Relaxed structures from a DFT study of Ti on Mo's site at the coherent twin boundary on (112) in Mo (Im-3m)

They can include metastable forms and reference structures, such as a clean host or a free molecule. Learned potentials proposed many of the starting structures, and made any amorphous part.

A guest at one site (Mo167Ti), relaxed in r2SCAN with the slip held:
168
Lattice="0 -8.9119 0 8.1861 4.4559 0 0 0 36.1514" pbc="T T T"
Mo 0.908 -6.684 1.233
Mo 3.639 -6.684 1.232
Mo 0.909 -2.228 1.232
Mo 3.638 -2.228 1.232
Mo 6.365 -2.228 1.231
Mo 6.365 2.228 1.232
Mo -0.001 -4.456 2.519
Mo 2.727 -4.456 2.518
Mo 5.46 -4.454 2.518
Mo -0.001 0 2.519
Mo 2.727 0 2.518
Mo 5.46 -0.002 2.518
Mo 1.826 -6.684 3.805
Mo 1.824 -2.228 3.811
Mo 4.551 -2.228 3.813
Mo 7.286 -2.228 3.816
Mo 4.551 2.228 3.809
Mo 7.282 2.228 3.808
Mo 0.921 -4.452 5.087
Mo 3.652 -4.46 5.082
Mo 6.375 -4.458 5.088
Mo 0.921 -0.004 5.087
Mo 3.652 0.004 5.082
Mo 6.375 0.002 5.088
Mo 2.714 -6.684 6.38
Mo 2.718 -2.228 6.384
Mo 5.444 -2.228 6.372
Mo 8.178 -2.228 6.369
Mo 5.454 2.228 6.372
Mo 8.173 2.228 6.375
Mo 4.551 -4.459 7.628
Mo 1.827 -4.445 7.623
Mo 7.283 -4.449 7.634
Mo 1.827 -0.01 7.623
Mo 4.551 0.003 7.628
Mo 7.283 -0.007 7.634
Ti 0.89 -6.684 8.986
Mo 3.645 -6.684 8.986
Mo 0.894 -2.228 8.986
Mo 3.642 -2.228 8.986
Mo 6.329 -2.228 8.986
Mo 6.356 2.228 8.986
Mo 4.551 -4.459 10.344
Mo 1.827 -4.445 10.349
Mo 7.283 -4.449 10.338
Mo 1.827 -0.01 10.349
Mo 4.551 0.003 10.344
Mo 7.283 -0.007 10.338
Mo 2.714 -6.684 11.592
Mo 2.718 -2.228 11.588
Mo 5.444 -2.228 11.6
Mo 8.178 -2.228 11.603
Mo 5.454 2.228 11.6
Mo 8.173 2.228 11.597
Mo 0.921 -4.452 12.885
Mo 3.652 -4.46 12.89
Mo 6.375 -4.458 12.883
Mo 0.921 -0.004 12.885
Mo 3.652 0.004 12.89
Mo 6.375 0.002 12.883
Mo 1.826 -6.684 14.167
Mo 1.824 -2.228 14.161
Mo 4.551 -2.228 14.159
Mo 7.286 -2.228 14.156
Mo 4.551 2.228 14.163
Mo 7.282 2.228 14.164
Mo -0.001 -4.456 15.453
Mo 2.727 -4.456 15.454
Mo 5.46 -4.454 15.454
Mo -0.001 0 15.453
Mo 2.727 0 15.454
Mo 5.46 -0.002 15.454
Mo 0.908 -6.684 16.739
Mo 3.639 -6.684 16.74
Mo 0.909 -2.228 16.739
Mo 3.638 -2.228 16.74
Mo 6.365 -2.228 16.741
Mo 6.365 2.228 16.74
Mo 1.819 -4.456 18.024
Mo 4.547 -4.456 18.025
Mo 7.277 -4.456 18.025
Mo 1.819 0 18.024
Mo 4.547 0 18.025
Mo 7.277 0 18.025
Mo 0 -6.684 19.309
Mo 2.728 -6.684 19.309
Mo 0 -2.228 19.308
Mo 2.729 -2.228 19.309
Mo 5.458 -2.228 19.309
Mo 5.458 2.228 19.309
Mo 0.911 -4.456 20.596
Mo 3.64 -4.456 20.595
Mo 6.368 -4.456 20.596
Mo 0.911 0 20.596
Mo 3.64 0 20.595
Mo 6.368 0 20.596
Mo 1.815 -6.684 21.886
Mo 1.814 -2.228 21.885
Mo 4.543 -2.228 21.886
Mo 7.272 -2.228 21.885
Mo 4.543 2.228 21.886
Mo 7.272 2.228 21.886
Mo 2.719 -4.456 23.165
Mo 5.448 -4.456 23.165
Mo 8.177 -4.456 23.165
Mo 2.719 0 23.165
Mo 5.448 0 23.165
Mo 8.177 0 23.165
Mo 0.916 -6.684 24.452
Mo 3.645 -6.684 24.452
Mo 0.916 -2.228 24.452
Mo 3.645 -2.228 24.451
Mo 6.373 -2.228 24.452
Mo 6.373 2.228 24.452
Mo 1.815 -4.456 25.705
Mo 4.544 -4.456 25.706
Mo 7.273 -4.456 25.705
Mo 1.815 0 25.705
Mo 4.544 0 25.706
Mo 7.273 0 25.705
Mo 0.012 -6.684 27.062
Mo 2.741 -6.684 27.062
Mo 0.012 -2.228 27.062
Mo 2.741 -2.228 27.062
Mo 5.47 -2.228 27.062
Mo 5.47 2.228 27.062
Mo 1.815 -4.456 28.418
Mo 4.544 -4.456 28.418
Mo 7.273 -4.456 28.418
Mo 1.815 0 28.418
Mo 4.544 0 28.418
Mo 7.273 0 28.418
Mo 0.916 -6.684 29.671
Mo 3.645 -6.684 29.671
Mo 0.916 -2.228 29.672
Mo 3.645 -2.228 29.672
Mo 6.373 -2.228 29.672
Mo 6.373 2.228 29.672
Mo 2.719 -4.456 30.958
Mo 5.448 -4.456 30.959
Mo 8.177 -4.456 30.959
Mo 2.719 0 30.958
Mo 5.448 0 30.959
Mo 8.177 0 30.959
Mo 1.815 -6.684 32.238
Mo 1.814 -2.228 32.238
Mo 4.543 -2.228 32.238
Mo 7.272 -2.228 32.238
Mo 4.543 2.228 32.238
Mo 7.272 2.228 32.238
Mo 0.911 -4.456 33.528
Mo 3.64 -4.456 33.528
Mo 6.368 -4.456 33.528
Mo 0.911 0 33.528
Mo 3.64 0 33.528
Mo 6.368 0 33.528
Mo 0 -6.684 34.815
Mo 2.728 -6.684 34.815
Mo 0 -2.228 34.815
Mo 2.729 -2.228 34.815
Mo 5.458 -2.228 34.815
Mo 5.458 2.228 34.814
Mo 1.819 -4.456 36.099
Mo 4.547 -4.456 36.098
Mo 7.277 -4.456 36.099
Mo 1.819 0 36.099
Mo 4.547 0 36.098
Mo 7.277 0 36.099

A guest at one site (Mo167Ti), relaxed in r2SCAN with the slip held:
168
Lattice="0 -8.9119 0 8.1861 4.4559 0 0 0 36.1514" pbc="T T T"
Mo 0.906 -6.685 1.234
Mo 3.636 -6.684 1.232
Mo 0.906 -2.227 1.234
Mo 3.636 -2.228 1.232
Mo 6.369 -2.229 1.233
Mo 6.369 2.229 1.233
Mo 0 -4.456 2.517
Mo 2.727 -4.456 2.52
Mo 5.454 -4.456 2.523
Mo 0.005 0 2.528
Mo 2.731 0 2.51
Mo 5.455 0 2.518
Mo 1.826 -6.679 3.808
Mo 1.826 -2.233 3.808
Mo 4.558 -2.225 3.803
Mo 7.279 -2.225 3.808
Mo 4.558 2.225 3.803
Mo 7.279 2.225 3.808
Mo 0.914 -4.456 5.088
Mo 3.648 -4.456 5.097
Mo 6.377 -4.456 5.09
Mo 0.916 0 5.075
Mo 3.644 0 5.098
Mo 6.387 0 5.082
Mo 0.006 -6.696 6.385
Mo 2.735 -6.672 6.366
Mo 0.006 -2.216 6.385
Mo 2.735 -2.24 6.366
Mo 5.456 -2.23 6.373
Mo 5.456 2.23 6.373
Mo 1.834 -4.456 7.633
Mo 4.579 -4.456 7.629
Mo 7.283 -4.456 7.633
Ti 1.876 0 7.631
Mo 4.599 0 7.62
Mo 7.28 0 7.619
Mo 0.9 -6.659 8.996
Mo 3.619 -6.685 8.987
Mo 0.9 -2.252 8.996
Mo 3.619 -2.227 8.987
Mo 6.36 -2.228 8.993
Mo 6.36 2.228 8.993
Mo 1.813 -4.456 10.349
Mo 4.538 -4.456 10.339
Mo 7.273 -4.456 10.345
Mo 4.532 0 10.335
Mo 7.271 0 10.343
Mo 1.796 0 10.354
Mo 2.716 -6.683 11.6
Mo 2.716 -2.229 11.6
Mo 5.444 -2.227 11.596
Mo 8.166 -2.222 11.604
Mo 5.444 2.227 11.596
Mo 8.166 2.222 11.604
Mo 0.913 -4.456 12.887
Mo 3.641 -4.456 12.88
Mo 6.37 -4.456 12.885
Mo 0.917 0 12.872
Mo 3.645 0 12.88
Mo 6.367 0 12.886
Mo 1.822 -6.684 14.164
Mo 1.822 -2.227 14.164
Mo 4.55 -2.227 14.164
Mo 7.28 -2.231 14.162
Mo 4.55 2.227 14.164
Mo 7.28 2.231 14.162
Mo 2.727 -4.456 15.454
Mo 5.455 -4.456 15.453
Mo 8.184 -4.456 15.457
Mo 2.725 0 15.452
Mo 5.456 0 15.452
Mo 8.184 0 15.454
Mo 0.91 -6.684 16.74
Mo 3.639 -6.684 16.74
Mo 0.91 -2.228 16.74
Mo 3.639 -2.228 16.74
Mo 6.367 -2.227 16.742
Mo 6.367 2.227 16.742
Mo 1.822 -4.456 18.024
Mo 4.55 -4.456 18.025
Mo 7.279 -4.456 18.023
Mo 1.823 0 18.025
Mo 4.549 0 18.025
Mo 7.279 0 18.024
Mo 0.005 -6.684 19.309
Mo 2.733 -6.684 19.309
Mo 0.005 -2.228 19.309
Mo 2.733 -2.228 19.309
Mo 5.462 -2.228 19.308
Mo 5.462 2.228 19.308
Mo 0.915 -4.456 20.595
Mo 3.644 -4.456 20.595
Mo 6.372 -4.456 20.595
Mo 0.915 0 20.594
Mo 3.645 0 20.595
Mo 6.373 0 20.595
Mo 1.82 -6.684 21.885
Mo 1.82 -2.228 21.885
Mo 4.548 -2.228 21.886
Mo 7.277 -2.228 21.885
Mo 4.548 2.228 21.886
Mo 7.277 2.228 21.885
Mo 2.724 -4.456 23.165
Mo 5.454 -4.456 23.164
Mo 8.182 -4.456 23.165
Mo 2.724 0 23.165
Mo 5.453 0 23.165
Mo 8.182 0 23.165
Mo 0.921 -6.684 24.451
Mo 3.65 -6.684 24.451
Mo 0.921 -2.228 24.451
Mo 3.65 -2.228 24.451
Mo 6.379 -2.228 24.452
Mo 6.379 2.228 24.452
Mo 1.821 -4.456 25.705
Mo 4.549 -4.456 25.705
Mo 7.277 -4.456 25.705
Mo 1.821 0 25.705
Mo 4.549 0 25.705
Mo 7.278 0 25.706
Mo 0.012 -6.684 27.06
Mo 2.74 -6.684 27.061
Mo 0.012 -2.228 27.06
Mo 2.74 -2.228 27.061
Mo 5.469 -2.228 27.061
Mo 5.469 2.228 27.061
Mo 1.808 -4.456 28.417
Mo 4.539 -4.456 28.418
Mo 7.267 -4.456 28.418
Mo 1.808 0 28.418
Mo 4.539 0 28.417
Mo 7.266 0 28.418
Mo 0.91 -6.684 29.671
Mo 3.639 -6.684 29.67
Mo 0.91 -2.228 29.671
Mo 3.639 -2.228 29.67
Mo 6.368 -2.228 29.672
Mo 6.368 2.228 29.672
Mo 2.714 -4.456 30.958
Mo 5.441 -4.456 30.958
Mo 8.171 -4.456 30.96
Mo 2.714 0 30.957
Mo 5.441 0 30.958
Mo 8.171 0 30.958
Mo 1.809 -6.684 32.237
Mo 1.809 -2.228 32.237
Mo 4.538 -2.229 32.238
Mo 7.266 -2.228 32.237
Mo 4.538 2.229 32.238
Mo 7.266 2.228 32.237
Mo 0.905 -4.456 33.528
Mo 3.634 -4.456 33.527
Mo 6.364 -4.456 33.528
Mo 0.905 0 33.526
Mo 3.633 0 33.528
Mo 6.363 0 33.527
Mo 2.725 -6.684 34.814
Mo 2.725 -2.228 34.814
Mo 5.452 -2.227 34.812
Mo 8.183 -2.229 34.813
Mo 5.452 2.227 34.812
Mo 8.183 2.229 34.813
Mo 1.817 -4.456 36.099
Mo 4.545 -4.456 36.099
Mo 7.271 -4.456 36.097
Mo 1.817 0 36.102
Mo 4.547 0 36.097
Mo 7.272 0 36.098

A guest at one site (Mo167Ti), relaxed in r2SCAN with the slip held:
168
Lattice="0 -8.9119 0 8.1861 4.4559 0 0 0 36.1514" pbc="T T T"
Mo 0.914 -6.684 1.227
Mo 3.638 -6.684 1.233
Mo 0.911 -2.228 1.236
Mo 3.638 -2.228 1.237
Mo 6.373 -2.228 1.241
Mo 6.369 2.228 1.232
Mo 0 -4.451 2.518
Mo 2.731 -4.459 2.514
Mo 5.454 -4.459 2.518
Mo 0 -0.005 2.518
Mo 2.731 0.003 2.514
Mo 5.454 0.003 2.518
Mo 1.814 -6.684 3.817
Mo 1.82 -2.228 3.817
Mo 4.545 -2.228 3.809
Mo 7.276 -2.228 3.792
Mo 4.553 2.228 3.805
Mo 7.27 2.228 3.807
Mo 3.642 -4.455 5.086
Mo 0.918 -4.441 5.077
Mo 6.375 -4.449 5.093
Mo 0.918 -0.015 5.077
Mo 3.642 -0.001 5.086
Mo 6.375 -0.007 5.093
Mo 2.721 -6.684 6.37
Mo 2.723 -2.228 6.38
Mo 5.428 -2.228 6.371
Ti 8.163 -2.228 6.373
Mo 5.428 2.228 6.369
Mo 8.172 2.228 6.376
Mo 1.808 -4.464 7.625
Mo 4.541 -4.458 7.63
Mo 7.262 -4.471 7.635
Mo 1.808 0.008 7.625
Mo 4.541 0.002 7.63
Mo 7.262 0.015 7.635
Mo 0.904 -6.684 8.997
Mo 3.624 -6.684 8.985
Mo 0.906 -2.228 8.991
Mo 3.627 -2.228 8.989
Mo 6.367 -2.228 8.976
Mo 6.358 2.228 8.971
Mo 1.835 -4.451 10.348
Mo 4.561 -4.456 10.342
Mo 7.294 -4.454 10.349
Mo 1.835 -0.005 10.348
Mo 4.561 0 10.342
Mo 7.294 -0.001 10.349
Mo 0 -6.684 11.603
Mo 2.728 -6.684 11.595
Mo 2.727 -2.228 11.597
Mo 5.458 -2.228 11.593
Mo 5.458 2.228 11.592
Mo 8.182 2.228 11.593
Mo 0.926 -4.456 12.885
Mo 3.655 -4.456 12.884
Mo 6.382 -4.456 12.883
Mo 0.926 0 12.885
Mo 3.655 0 12.884
Mo 6.382 0 12.883
Mo 1.827 -6.684 14.164
Mo 1.826 -2.228 14.163
Mo 4.556 -2.228 14.163
Mo 7.285 -2.228 14.162
Mo 4.555 2.228 14.162
Mo 7.284 2.228 14.162
Mo 0 -4.456 15.455
Mo 2.73 -4.456 15.454
Mo 5.458 -4.456 15.455
Mo 0 0 15.455
Mo 2.73 0 15.454
Mo 5.458 0 15.455
Mo 0.909 -6.684 16.74
Mo 3.638 -6.684 16.74
Mo 0.909 -2.228 16.74
Mo 3.637 -2.228 16.74
Mo 6.366 -2.228 16.74
Mo 6.366 2.228 16.74
Mo 1.818 -4.456 18.025
Mo 4.547 -4.456 18.024
Mo 7.276 -4.456 18.025
Mo 1.818 0 18.025
Mo 4.547 0 18.024
Mo 7.276 0 18.025
Mo 2.727 -6.684 19.309
Mo 2.727 -2.228 19.309
Mo 5.455 -2.228 19.309
Mo 8.184 -2.228 19.309
Mo 5.456 2.228 19.308
Mo 8.184 2.228 19.308
Mo 0.907 -4.456 20.595
Mo 3.636 -4.456 20.596
Mo 6.365 -4.456 20.595
Mo 0.907 0 20.595
Mo 3.636 0 20.596
Mo 6.365 0 20.595
Mo 1.81 -6.684 21.886
Mo 1.81 -2.228 21.886
Mo 4.539 -2.228 21.886
Mo 7.267 -2.228 21.886
Mo 4.539 2.228 21.886
Mo 7.267 2.228 21.886
Mo 2.714 -4.456 23.165
Mo 5.443 -4.456 23.165
Mo 8.172 -4.456 23.165
Mo 2.714 0 23.165
Mo 5.443 0 23.165
Mo 8.172 0 23.165
Mo 0.91 -6.684 24.452
Mo 3.639 -6.684 24.452
Mo 0.91 -2.228 24.452
Mo 3.639 -2.228 24.451
Mo 6.368 -2.228 24.452
Mo 6.368 2.228 24.452
Mo 1.809 -4.456 25.705
Mo 4.537 -4.456 25.705
Mo 7.266 -4.456 25.705
Mo 1.809 0 25.705
Mo 4.537 0 25.705
Mo 7.266 0 25.705
Mo 0.007 -6.684 27.062
Mo 2.736 -6.684 27.062
Mo 0.007 -2.228 27.062
Mo 2.736 -2.228 27.062
Mo 5.464 -2.228 27.061
Mo 5.465 2.228 27.062
Mo 1.818 -4.456 28.417
Mo 4.547 -4.456 28.418
Mo 7.275 -4.456 28.418
Mo 1.818 0 28.417
Mo 4.547 0 28.418
Mo 7.275 0 28.418
Mo 0.92 -6.684 29.672
Mo 3.649 -6.684 29.672
Mo 0.919 -2.228 29.672
Mo 3.648 -2.228 29.672
Mo 6.377 -2.228 29.674
Mo 6.377 2.228 29.672
Mo 2.725 -4.455 30.96
Mo 5.453 -4.456 30.959
Mo 8.182 -4.456 30.958
Mo 2.725 -0.001 30.96
Mo 5.453 0 30.959
Mo 8.182 0.001 30.958
Mo 1.819 -6.684 32.238
Mo 1.82 -2.228 32.238
Mo 4.549 -2.228 32.239
Mo 7.276 -2.228 32.237
Mo 4.549 2.228 32.238
Mo 7.277 2.228 32.238
Mo 0.916 -4.456 33.528
Mo 3.644 -4.456 33.527
Mo 6.374 -4.456 33.527
Mo 0.916 0 33.528
Mo 3.644 0 33.527
Mo 6.374 0 33.527
Mo 0.005 -6.684 34.817
Mo 2.735 -6.684 34.815
Mo 0.006 -2.228 34.815
Mo 2.734 -2.228 34.815
Mo 5.461 -2.228 34.814
Mo 5.462 2.228 34.815
Mo 1.823 -4.457 36.099
Mo 4.555 -4.455 36.098
Mo 7.28 -4.455 36.101
Mo 1.823 0.001 36.099
Mo 4.555 -0.001 36.098
Mo 7.28 -0.001 36.101

A guest at one site (Mo167Ti), relaxed in r2SCAN with the slip held:
168
Lattice="0 -8.9119 0 8.1861 4.4559 0 0 0 36.1514" pbc="T T T"
Ti 0.909 -6.684 1.232
Mo 3.651 -6.684 1.232
Mo 0.91 -2.228 1.233
Mo 3.648 -2.228 1.237
Mo 6.354 -2.228 1.233
Mo 6.357 2.228 1.228
Mo 2.725 -4.464 2.515
Mo 5.457 -4.456 2.521
Mo 2.725 0.008 2.515
Mo 5.457 0 2.521
Mo 8.18 0.014 2.524
Mo 8.18 4.442 2.524
Mo 1.827 -6.684 3.819
Mo 1.832 -2.228 3.81
Mo 4.551 -2.228 3.813
Mo 7.289 -2.228 3.8
Mo 4.558 2.228 3.809
Mo 7.284 2.228 3.803
Mo 0.919 -4.453 5.089
Mo 3.65 -4.454 5.089
Mo 6.375 -4.453 5.092
Mo 0.919 -0.003 5.089
Mo 3.65 -0.002 5.089
Mo 6.375 -0.002 5.092
Mo 2.721 -6.684 6.368
Mo 2.723 -2.228 6.377
Mo 5.453 -2.228 6.376
Mo 8.178 -2.228 6.378
Mo 5.454 2.228 6.372
Mo 8.181 2.228 6.373
Mo 1.824 -4.457 7.628
Mo 4.552 -4.456 7.629
Mo 7.281 -4.455 7.63
Mo 1.824 0.002 7.628
Mo 4.552 0 7.629
Mo 7.281 0 7.63
Mo 0.902 -6.684 8.985
Mo 3.63 -6.684 8.988
Mo 0.9 -2.228 8.985
Mo 3.629 -2.228 8.986
Mo 6.358 -2.228 8.986
Mo 6.358 2.228 8.987
Mo 1.825 -4.456 10.343
Mo 4.554 -4.456 10.344
Mo 7.282 -4.456 10.343
Mo 1.825 0 10.343
Mo 4.554 0 10.344
Mo 7.282 0 10.343
Mo 2.724 -6.684 11.596
Mo 2.723 -2.228 11.596
Mo 5.452 -2.228 11.596
Mo 8.181 -2.228 11.596
Mo 5.452 2.228 11.597
Mo 8.181 2.228 11.597
Mo 0.92 -4.456 12.883
Mo 3.649 -4.456 12.883
Mo 6.378 -4.456 12.884
Mo 0.92 0 12.883
Mo 3.649 0 12.883
Mo 6.378 0 12.884
Mo 1.825 -6.684 14.162
Mo 1.825 -2.228 14.162
Mo 4.553 -2.228 14.163
Mo 7.282 -2.228 14.162
Mo 4.554 2.228 14.162
Mo 7.282 2.228 14.162
Mo 0 -4.456 15.453
Mo 2.728 -4.456 15.453
Mo 5.457 -4.456 15.453
Mo 0 0 15.453
Mo 2.728 0 15.453
Mo 5.457 0 15.453
Mo 0.909 -6.684 16.74
Mo 3.638 -6.684 16.74
Mo 0.909 -2.228 16.74
Mo 3.638 -2.228 16.74
Mo 6.367 -2.228 16.74
Mo 6.367 2.228 16.74
Mo 1.819 -4.456 18.024
Mo 4.548 -4.456 18.024
Mo 7.277 -4.456 18.024
Mo 1.819 0 18.024
Mo 4.548 0 18.024
Mo 7.277 0 18.024
Mo 0 -6.684 19.308
Mo 2.729 -6.684 19.308
Mo 0 -2.228 19.308
Mo 2.729 -2.228 19.308
Mo 5.458 -2.228 19.308
Mo 5.458 2.228 19.308
Mo 0.91 -4.456 20.595
Mo 3.639 -4.456 20.595
Mo 6.368 -4.456 20.595
Mo 0.91 0 20.595
Mo 3.639 0 20.595
Mo 6.368 0 20.595
Mo 1.814 -6.684 21.886
Mo 1.814 -2.228 21.886
Mo 4.542 -2.228 21.885
Mo 7.271 -2.228 21.885
Mo 4.542 2.228 21.885
Mo 7.271 2.228 21.886
Mo 2.718 -4.456 23.165
Mo 5.447 -4.456 23.164
Mo 8.176 -4.456 23.165
Mo 2.718 0 23.165
Mo 5.447 0 23.164
Mo 8.176 0 23.165
Mo 0.914 -6.684 24.452
Mo 3.643 -6.684 24.451
Mo 0.914 -2.228 24.452
Mo 3.643 -2.228 24.452
Mo 6.371 -2.228 24.452
Mo 6.372 2.228 24.452
Mo 1.813 -4.456 25.705
Mo 4.541 -4.456 25.705
Mo 7.27 -4.456 25.705
Mo 1.813 0 25.705
Mo 4.541 0 25.705
Mo 7.27 0 25.705
Mo 0.008 -6.684 27.061
Mo 2.737 -6.684 27.062
Mo 0.009 -2.228 27.062
Mo 2.738 -2.228 27.062
Mo 5.467 -2.228 27.062
Mo 5.466 2.228 27.062
Mo 1.814 -4.456 28.418
Mo 4.543 -4.456 28.416
Mo 7.272 -4.456 28.418
Mo 1.814 0.001 28.418
Mo 4.543 0 28.416
Mo 7.272 0 28.418
Mo 0.914 -6.684 29.674
Mo 3.644 -6.684 29.672
Mo 0.916 -2.228 29.672
Mo 3.644 -2.228 29.672
Mo 6.371 -2.228 29.671
Mo 6.373 2.228 29.672
Mo 2.719 -4.456 30.958
Mo 5.45 -4.456 30.959
Mo 8.176 -4.455 30.96
Mo 2.719 0 30.958
Mo 5.45 0 30.959
Mo 8.176 -0.001 30.96
Mo 1.817 -6.684 32.235
Mo 1.813 -2.228 32.241
Mo 4.541 -2.228 32.242
Mo 7.274 -2.228 32.245
Mo 4.542 2.228 32.238
Mo 7.272 2.228 32.238
Mo 0.911 -4.453 33.528
Mo 3.641 -4.458 33.525
Mo 6.365 -4.459 33.528
Mo 0.911 -0.003 33.528
Mo 3.641 0.002 33.525
Mo 6.365 0.003 33.528
Mo 2.721 -6.684 34.824
Mo 2.726 -2.228 34.823
Mo 5.453 -2.228 34.815
Mo 8.182 -2.228 34.802
Mo 5.459 2.228 34.811
Mo 8.179 2.228 34.814
Mo 4.547 -4.456 36.097
Mo 1.824 -4.442 36.093
Mo 7.28 -4.448 36.104
Mo 1.824 -0.013 36.093
Mo 4.547 0 36.097
Mo 7.28 -0.008 36.104

A guest at one site (Mo167Ti), relaxed in r2SCAN with the slip held:
168
Lattice="0 -8.9119 0 8.1861 4.4559 0 0 0 36.1514" pbc="T T T"
Mo 0.904 -6.67 1.239
Mo 3.634 -6.692 1.229
Mo 0.904 -2.242 1.239
Mo 3.634 -2.22 1.229
Mo 6.367 -2.228 1.235
Mo 6.367 2.228 1.235
Mo 0.002 -4.456 2.512
Mo 2.736 -4.456 2.52
Mo 5.454 -4.456 2.523
Mo 0.007 0 2.511
Mo 2.731 0 2.531
Mo 5.461 0 2.519
Mo 1.823 -6.681 3.809
Mo 1.823 -2.231 3.809
Mo 4.556 -2.231 3.81
Mo 7.279 -2.231 3.813
Mo 4.556 2.231 3.81
Mo 7.279 2.231 3.813
Mo 0.919 -4.456 5.086
Mo 3.647 -4.456 5.089
Mo 6.378 -4.456 5.09
Mo 0.917 0 5.091
Mo 3.646 0 5.08
Mo 6.378 0 5.085
Mo 2.723 -6.684 6.374
Mo 2.723 -2.228 6.374
Mo 5.449 -2.228 6.376
Mo 8.18 -2.228 6.377
Mo 5.449 2.228 6.376
Mo 8.18 2.228 6.377
Mo 1.823 -4.456 7.63
Mo 4.553 -4.456 7.629
Mo 7.28 -4.456 7.63
Mo 1.826 0 7.626
Mo 4.552 0 7.631
Mo 7.279 0 7.63
Mo 0.9 -6.684 8.986
Mo 3.628 -6.684 8.987
Mo 0.9 -2.227 8.986
Mo 3.628 -2.228 8.987
Mo 6.358 -2.228 8.988
Mo 6.358 2.228 8.988
Mo 1.826 -4.456 10.343
Mo 4.553 -4.456 10.342
Mo 7.282 -4.456 10.343
Mo 1.825 0 10.343
Mo 4.555 0 10.342
Mo 7.284 0 10.343
Mo 2.724 -6.684 11.596
Mo 2.724 -2.227 11.596
Mo 5.453 -2.228 11.596
Mo 8.181 -2.228 11.596
Mo 5.453 2.228 11.596
Mo 8.181 2.228 11.596
Mo 0.921 -4.456 12.883
Mo 3.649 -4.456 12.883
Mo 6.378 -4.456 12.883
Mo 0.921 0 12.883
Mo 3.649 0 12.883
Mo 6.378 0 12.883
Mo 1.825 -6.684 14.162
Mo 1.825 -2.228 14.162
Mo 4.553 -2.228 14.162
Mo 7.282 -2.228 14.162
Mo 4.553 2.228 14.162
Mo 7.282 2.228 14.162
Mo -0.001 -4.456 15.453
Mo 2.728 -4.456 15.453
Mo 5.457 -4.456 15.453
Mo -0.001 0 15.453
Mo 2.728 0 15.453
Mo 5.457 0 15.453
Mo 0.909 -6.684 16.74
Mo 3.638 -6.684 16.739
Mo 0.909 -2.228 16.74
Mo 3.638 -2.228 16.739
Mo 6.367 -2.228 16.74
Mo 6.367 2.228 16.74
Mo 1.819 -4.456 18.024
Mo 4.548 -4.456 18.024
Mo 7.276 -4.456 18.024
Mo 1.819 0 18.024
Mo 4.548 0 18.024
Mo 7.277 0 18.024
Mo 0 -6.684 19.308
Mo 2.729 -6.684 19.308
Mo 0 -2.228 19.308
Mo 2.729 -2.228 19.308
Mo 5.458 -2.228 19.308
Mo 5.458 2.228 19.308
Mo 0.91 -4.456 20.595
Mo 3.639 -4.456 20.595
Mo 6.367 -4.456 20.595
Mo 0.91 0 20.595
Mo 3.639 0 20.595
Mo 6.368 0 20.595
Mo 1.813 -6.684 21.885
Mo 1.813 -2.228 21.885
Mo 4.542 -2.228 21.885
Mo 7.271 -2.228 21.885
Mo 4.542 2.228 21.885
Mo 7.271 2.228 21.885
Mo 2.718 -4.456 23.164
Mo 5.447 -4.456 23.164
Mo 8.176 -4.456 23.164
Mo 2.718 0 23.164
Mo 5.447 0 23.164
Mo 8.175 0 23.165
Mo 0.914 -6.684 24.452
Mo 3.643 -6.684 24.451
Mo 0.914 -2.227 24.452
Mo 3.643 -2.228 24.451
Mo 6.372 -2.228 24.451
Mo 6.372 2.228 24.451
Mo 1.813 -4.456 25.705
Mo 4.54 -4.456 25.704
Mo 7.269 -4.456 25.705
Mo 1.813 0 25.705
Mo 4.542 0 25.704
Mo 7.271 0 25.705
Mo 0.01 -6.684 27.061
Mo 2.738 -6.684 27.061
Mo 0.01 -2.228 27.061
Mo 2.738 -2.227 27.061
Mo 5.466 -2.228 27.06
Mo 5.466 2.228 27.06
Mo 1.816 -4.456 28.418
Mo 4.545 -4.456 28.417
Mo 7.272 -4.456 28.417
Mo 1.812 0 28.421
Mo 4.545 0 28.418
Mo 7.271 0 28.419
Mo 0.916 -6.684 29.674
Mo 3.644 -6.684 29.671
Mo 0.916 -2.228 29.674
Mo 3.644 -2.228 29.671
Mo 6.375 -2.228 29.672
Mo 6.375 2.228 29.672
Mo 2.719 -4.456 30.962
Mo 5.446 -4.456 30.963
Mo 8.178 -4.456 30.967
Mo 2.722 0 30.956
Mo 5.446 0 30.958
Mo 8.177 0 30.958
Mo 1.815 -6.681 32.238
Mo 1.815 -2.231 32.238
Mo 4.545 -2.225 32.234
Mo 7.269 -2.225 32.238
Mo 4.545 2.225 32.234
Mo 7.269 2.225 32.238
Mo 0.902 -4.456 33.528
Mo 3.637 -4.456 33.536
Mo 6.363 -4.456 33.529
Mo 0.907 0 33.517
Mo 3.631 0 33.537
Mo 6.37 0 33.524
Mo 0.004 -6.692 34.819
Mo 2.735 -6.67 34.809
Mo 0.004 -2.22 34.819
Mo 2.735 -2.242 34.809
Mo 5.457 -2.228 34.813
Mo 5.457 2.228 34.813
Mo 1.819 -4.456 36.1
Mo 4.558 -4.456 36.104
Mo 7.264 -4.456 36.101
Ti 1.819 0 36.1
Mo 4.56 0 36.098
Mo 7.266 0 36.095
